Relaxed surfaces of CuSCa2AlO3 (P4/nmm)

Miller indices refer to the conventional cell with roughly a = 3.7 Å, c = 14.8 Å. A slab's termination, or an adsorbate's site, needn't be the most stable one. Unless it was free, the lattice is the bulk crystal's, which may come from another functional.

A (102) slab (8 Al, 16 Ca, 8 Cu, 24 O and 8 S atoms), relaxed in r2SCAN:
64
Lattice="3.6849 0 0 0 16.7607 0 0 0 29.3563" pbc="T T F"
O 2.764 3.658 7.465
Al 0.921 3.973 7.919
Ca 2.764 1.442 8.549
O 0.921 5.405 8.897
O 0.921 2.667 9.145
Cu 2.764 14.798 9.192
S 0.921 16.14 9.211
S 2.764 12.564 9.7
Ca 0.921 7.43 9.793
Ca 2.764 4.502 10.182
O 2.764 9.012 10.234
Cu 0.921 13.707 10.511
O 2.764 1.952 10.806
Ca 0.921 10.516 10.761
Al 0.921 2.202 10.98
O 2.764 6.458 11.232
Ca 2.764 16.484 11.734
O 0.921 3.801 11.816
Al 2.764 8.148 11.909
O 0.921 8.419 12.013
Cu 2.764 13.016 12.073
O 0.921 1.044 12.399
S 0.921 14.46 12.77
Ca 0.921 5.879 12.877
S 2.764 10.948 13.172
Ca 2.764 2.799 13.322
O 2.764 7.624 13.699
Cu 0.921 12.308 13.819
O 2.764 0.311 14.067
Al 0.921 0.551 14.191
Ca 0.921 8.957 14.338
O 2.764 4.853 14.366
O 0.921 2.185 14.991
Ca 2.764 14.842 15.018
Al 2.764 6.488 15.166
O 0.921 6.728 15.29
Cu 2.764 11.492 15.537
O 0.921 16.175 15.657
Ca 0.921 4.24 16.034
S 0.921 12.852 16.184
Ca 2.764 1.16 16.48
S 2.764 9.339 16.586
O 2.764 5.995 16.957
Cu 0.921 10.784 17.284
O 2.764 15.381 17.344
Al 0.921 15.652 17.447
O 2.764 3.238 17.54
Ca 0.921 7.315 17.622
O 0.921 0.581 18.124
Al 2.764 4.837 18.376
O 0.921 5.087 18.55
Ca 2.764 13.283 18.595
Cu 2.764 10.092 18.845
O 0.921 14.788 19.122
Ca 0.921 2.537 19.175
Ca 2.764 16.369 19.563
S 0.921 11.236 19.656
S 2.764 7.659 20.145
O 2.764 4.372 20.211
Cu 0.921 9.002 20.164
O 2.764 1.634 20.459
Ca 0.921 5.597 20.807
Al 2.764 3.066 21.437
O 0.921 3.381 21.891

A (001) slab (2 Al, 4 Ca, 2 Cu, 6 O and 2 S atoms), relaxed in r2SCAN:
16
Lattice="3.6849 0 0 0 3.6849 0 0 0 28.0545" pbc="T T F"
O 0.921 0.921 7.498
Ca 2.764 2.764 7.764
Al 0.921 0.921 9.279
O 2.764 0.921 9.623
O 0.921 2.764 9.623
Ca 2.764 2.764 11.126
S 0.921 0.921 12.516
Cu 2.764 0.921 14.027
Cu 0.921 2.764 14.027
S 2.764 2.764 15.539
Ca 0.921 0.921 16.928
O 2.764 0.921 18.431
O 0.921 2.764 18.431
Al 2.764 2.764 18.776
Ca 0.921 0.921 20.291
O 2.764 2.764 20.557

A (203) slab (12 Al, 24 Ca, 12 Cu, 36 O and 12 S atoms), relaxed in r2SCAN:
96
Lattice="3.6849 0 0 0 32.0723 0 0 0 27.5552" pbc="T T F"
O 2.764 3.901 7.426
Al 0.921 4.255 7.843
Ca 2.764 1.791 8.726
O 0.921 5.778 8.679
S 2.764 13.044 8.82
O 0.921 3.069 9.186
O 2.764 19.328 9.155
Ca 0.921 7.886 9.366
Cu 0.921 14.063 9.544
O 2.764 9.489 9.645
Al 0.921 19.671 9.565
S 0.921 31.889 9.615
Cu 2.764 30.561 9.769
Ca 2.764 5.008 10.037
Ca 0.921 11.055 9.987
Ca 2.764 17.198 10.419
O 0.921 21.192 10.409
S 2.764 28.435 10.573
O 2.764 2.536 10.919
O 2.764 7.062 10.914
O 0.921 18.452 10.885
Al 0.921 2.784 11.057
Cu 2.764 13.624 11.13
Ca 0.921 23.32 11.085
Cu 0.921 29.666 11.261
Al 2.764 8.82 11.402
O 2.764 24.93 11.373
O 0.921 9.099 11.481
S 0.921 15.274 11.525
O 0.921 4.472 11.719
Ca 2.764 20.437 11.754
Ca 0.921 26.499 11.784
Ca 2.764 0.398 12.101
S 2.764 11.738 12.435
O 0.921 1.773 12.586
Ca 0.921 6.651 12.568
O 2.764 17.972 12.632
O 2.764 22.49 12.629
Al 0.921 18.209 12.768
Cu 0.921 13.214 12.865
Cu 2.764 29.144 12.894
Al 2.764 24.249 13.124
O 2.764 8.518 13.247
O 0.921 24.503 13.202
Ca 2.764 3.641 13.28
O 0.921 19.898 13.426
S 0.921 30.66 13.449
Ca 0.921 9.891 13.749
Ca 2.764 15.831 13.806
O 2.764 5.824 14.129
S 2.764 27.134 14.106
O 0.921 17.204 14.308
Ca 0.921 22.081 14.276
O 2.764 1.218 14.354
Al 0.921 1.473 14.431
Cu 2.764 12.507 14.69
Cu 0.921 28.65 14.661
Al 2.764 7.513 14.787
O 0.921 3.231 14.926
O 0.921 7.749 14.923
Ca 2.764 19.071 14.987
O 2.764 23.948 14.969
S 0.921 13.983 15.12
Ca 0.921 25.323 15.454
Ca 0.921 5.284 15.801
O 2.764 21.25 15.836
Ca 2.764 31.295 15.771
S 2.764 10.447 16.03
O 2.764 16.623 16.074
O 0.921 0.792 16.182
Al 0.921 16.902 16.153
Cu 2.764 28.128 16.294
Cu 0.921 12.098 16.425
Ca 2.764 2.402 16.47
Al 2.764 22.937 16.498
O 0.921 18.66 16.641
O 0.921 23.186 16.636
O 2.764 7.27 16.67
S 0.921 29.359 16.982
O 2.764 4.53 17.147
Ca 0.921 8.524 17.136
Ca 0.921 20.714 17.518
Ca 2.764 14.667 17.568
Cu 0.921 27.233 17.787
O 0.921 16.233 17.91
S 2.764 25.905 17.94
Al 2.764 6.051 17.99
Cu 2.764 11.658 18.011
Ca 2.764 17.836 18.189
O 0.921 6.394 18.4
O 2.764 22.653 18.369
S 0.921 12.678 18.736
Ca 0.921 23.93 18.829
O 2.764 19.944 18.876
Al 2.764 21.466 19.712
O 0.921 21.821 20.129

A (101) slab (6 Al, 12 Ca, 6 Cu, 18 O and 6 S atoms), relaxed in r2SCAN:
48
Lattice="3.6849 0 0 0 15.4979 0 0 0 25.4566" pbc="T T F"
O 2.764 4.132 7.422
Al 0.921 4.519 7.789
S 2.764 13.386 7.776
Cu 0.921 14.474 8.387
O 0.921 6.124 8.455
Ca 2.764 2.164 8.918
Ca 0.921 8.304 8.889
O 2.764 9.938 8.982
Ca 0.921 11.528 9.146
O 0.921 3.465 9.243
Ca 2.764 5.526 9.879
Cu 2.764 14.204 10.01
S 0.921 0.388 10.234
O 2.764 7.669 10.514
Al 2.764 9.471 10.803
O 0.921 9.755 10.851
O 2.764 3.188 11.032
Al 0.921 3.437 11.141
S 2.764 12.48 11.514
O 0.921 5.19 11.604
Cu 0.921 13.99 11.784
Ca 0.921 7.45 12.207
Ca 2.764 1.196 12.44
O 2.764 9.375 12.67
O 0.921 2.618 12.786
Ca 0.921 10.797 13.017
Ca 2.764 4.543 13.25
Cu 2.764 13.501 13.672
O 2.764 6.804 13.853
S 0.921 15.011 13.942
Al 2.764 8.557 14.316
O 0.921 8.805 14.424
O 2.764 2.239 14.606
Al 0.921 2.522 14.653
O 0.921 4.324 14.943
S 2.764 11.605 15.223
Cu 0.921 13.287 15.447
Ca 0.921 6.467 15.577
O 2.764 8.528 16.214
Ca 2.764 0.466 16.31
O 0.921 2.055 16.474
Ca 0.921 9.829 16.538
Ca 2.764 3.689 16.568
O 2.764 5.869 17.001
Cu 2.764 13.017 17.069
Al 2.764 7.474 17.668
S 0.921 14.105 17.681
O 0.921 7.861 18.035
